Relaxed structures: P63/mmc InSe(0001) on Fm-3m CaS(100)

6 cells of InSe(0001) on 5 of CaS(100), with [11-20] along [011]; the film is strained by −0.2% and −3.9% in the plane and +1.4% along its normal. The learned potential PET-MAD placed the film on the substrate, for up to three pairs of terminations. DFT then relaxed up to 6 Å on each side of the interface, with the rest of the substrate held and the rest of the film rigid, and the same atoms of each slab alone.

The interface (35 Ca, 36 In, 35 S and 36 Se atoms), relaxed in r2SCAN+rVV10:
142
Lattice="4.0193 0 0 0 20.0965 0 0 0 56" pbc="T T F"
S 2.013 2.008 6.549
S 2.013 6.027 6.549
S 2.013 10.046 6.549
S 2.013 14.066 6.549
S 2.013 18.085 6.549
Ca 0.003 4.017 6.631
Ca 0.003 8.036 6.631
Ca 0.003 12.055 6.631
Ca 0.003 16.074 6.631
Ca 0.003 20.094 6.631
S 0.001 -0.001 9.424
Ca 2.012 2.009 9.389
S 0.001 4.019 9.424
Ca 2.012 6.028 9.389
S 0.001 8.038 9.424
Ca 2.012 10.048 9.389
S 0.001 12.057 9.424
Ca 2.012 14.067 9.389
S 0.001 16.076 9.424
Ca 2.012 18.086 9.389
Ca 0 0 12.247
S 2.01 2.01 12.247
Ca 0 4.019 12.247
S 2.01 6.029 12.247
Ca 0 8.039 12.247
S 2.01 10.048 12.247
Ca 0 12.058 12.247
S 2.01 14.068 12.247
Ca 0 16.077 12.247
S 2.01 18.087 12.247
S 0 0 15.089
Ca 2.01 2.01 15.089
S 0 4.019 15.089
Ca 2.01 6.029 15.089
S 0 8.039 15.089
Ca 2.01 10.048 15.089
S 0 12.058 15.089
Ca 2.01 14.068 15.089
S 0 16.077 15.089
Ca 2.01 18.087 15.089
Ca 0 0 17.931
S 2.01 2.01 17.931
Ca 0 4.019 17.931
S 2.01 6.029 17.931
Ca 0 8.039 17.931
S 2.01 10.048 17.931
Ca 0 12.058 17.931
S 2.01 14.068 17.931
Ca 0 16.077 17.931
S 2.01 18.087 17.931
Ca 2.01 2.004 20.775
S 0.003 4.016 20.759
Ca 2.015 6.032 20.77
S 0.003 8.045 20.76
Ca 2.01 10.056 20.776
S 0.002 12.063 20.762
Ca 2.013 14.071 20.779
S 0.004 16.076 20.762
Ca 2.014 18.081 20.778
S 0.002 20.091 20.762
Ca 0.003 4.012 23.544
Ca 0.002 8.054 23.547
S 1.993 1.997 23.611
S 2.039 6.034 23.591
S 1.996 10.065 23.613
Ca 0.01 12.072 23.556
S 2.021 14.075 23.621
Ca 0.001 16.074 23.561
S 2.024 18.074 23.617
Ca 0.01 20.081 23.552
Se 3.192 2.62 26.928
Se 1.125 5.922 26.95
Se 3.19 9.227 26.913
Se 1.131 12.584 26.894
Se 3.183 15.979 26.887
Se 1.129 19.373 26.908
In 3.151 0.352 28.239
In 1.168 10.314 28.22
In 3.153 13.695 28.197
In 1.161 17.087 28.196
In 1.171 3.666 28.267
In 3.146 6.981 28.269
In 3.16 0.316 31.019
In 1.159 3.659 31.027
In 3.16 7.005 31.027
In 1.159 10.349 31.008
In 3.16 13.704 31.001
In 1.158 17.059 31.001
Se 3.164 2.578 32.323
Se 1.154 5.927 32.323
Se 3.164 9.277 32.323
Se 1.154 12.626 32.323
Se 3.164 15.976 32.323
Se 1.154 19.325 32.323
Se 3.166 0.303 35.474
Se 1.157 3.652 35.474
Se 3.166 7.002 35.474
Se 1.157 10.351 35.474
Se 3.166 13.7 35.474
Se 1.157 17.05 35.474
In 3.166 2.571 36.788
In 1.157 5.92 36.788
In 3.166 9.269 36.788
In 1.157 12.619 36.788
In 3.166 15.968 36.788
In 1.157 19.317 36.788
In 3.166 2.577 39.578
In 1.156 5.927 39.578
In 3.166 9.276 39.578
In 1.156 12.625 39.578
In 3.166 15.975 39.578
In 1.156 19.324 39.578
Se 3.167 0.308 40.89
Se 1.157 3.657 40.89
Se 3.167 7.007 40.89
Se 1.157 10.356 40.89
Se 3.167 13.706 40.89
Se 1.157 17.055 40.89
Se 3.164 2.584 44.05
Se 1.155 5.933 44.05
Se 3.164 9.283 44.05
Se 1.155 12.632 44.05
Se 3.164 15.981 44.05
Se 1.155 19.331 44.05
In 3.164 0.316 45.362
In 1.155 3.665 45.362
In 3.164 7.014 45.362
In 1.155 10.364 45.362
In 3.164 13.713 45.362
In 1.155 17.063 45.362
In 3.175 0.316 48.149
In 1.165 3.665 48.149
In 3.175 7.015 48.149
In 1.165 10.364 48.149
In 3.175 13.714 48.149
In 1.165 17.063 48.149
Se 3.175 2.582 49.461
Se 1.165 5.931 49.461
Se 3.175 9.281 49.461
Se 1.165 12.63 49.461
Se 3.175 15.98 49.461
Se 1.165 19.329 49.461

The strained slab of P63/mmc InSe(0001) alone (36 In and 36 Se atoms), relaxed in r2SCAN+rVV10:
72
Lattice="4.0193 0 0 0 20.0965 0 0 0 35.84" pbc="T T F"
Se 3.176 2.582 6.648
Se 1.165 5.931 6.647
Se 3.175 9.28 6.646
Se 1.166 12.629 6.647
Se 3.175 15.978 6.648
Se 1.165 19.328 6.648
In 3.176 0.313 7.96
In 1.167 3.663 7.96
In 3.176 7.012 7.96
In 1.166 10.361 7.96
In 3.177 13.71 7.961
In 1.166 17.059 7.96
In 3.167 0.314 10.746
In 1.158 3.663 10.746
In 3.166 7.013 10.746
In 1.157 10.362 10.746
In 3.167 13.71 10.746
In 1.156 17.06 10.746
Se 3.167 2.581 12.056
Se 1.157 5.931 12.056
Se 3.167 9.28 12.056
Se 1.157 12.63 12.056
Se 3.167 15.979 12.056
Se 1.157 19.328 12.056
Se 3.169 0.306 15.206
Se 1.159 3.656 15.206
Se 3.169 7.005 15.206
Se 1.159 10.354 15.206
Se 3.169 13.704 15.206
Se 1.159 17.053 15.206
In 3.169 2.574 16.52
In 1.159 5.923 16.52
In 3.169 9.273 16.52
In 1.159 12.622 16.52
In 3.169 15.972 16.52
In 1.159 19.321 16.52
In 3.168 2.581 19.31
In 1.158 5.93 19.31
In 3.168 9.28 19.31
In 1.158 12.629 19.31
In 3.168 15.978 19.31
In 1.158 19.328 19.31
Se 3.169 0.311 20.622
Se 1.159 3.661 20.622
Se 3.169 7.01 20.622
Se 1.159 10.36 20.622
Se 3.169 13.709 20.622
Se 1.159 17.058 20.622
Se 3.167 2.587 23.782
Se 1.157 5.937 23.782
Se 3.167 9.286 23.782
Se 1.157 12.636 23.782
Se 3.167 15.985 23.782
Se 1.157 19.334 23.782
In 3.167 0.319 25.095
In 1.157 3.668 25.095
In 3.167 7.018 25.095
In 1.157 10.367 25.095
In 3.167 13.717 25.095
In 1.157 17.066 25.095
In 3.178 0.32 27.881
In 1.168 3.669 27.881
In 3.178 7.018 27.881
In 1.168 10.368 27.881
In 3.178 13.717 27.881
In 1.168 17.067 27.881
Se 3.177 2.585 29.194
Se 1.168 5.935 29.194
Se 3.177 9.284 29.194
Se 1.168 12.634 29.194
Se 3.177 15.983 29.194
Se 1.168 19.332 29.194
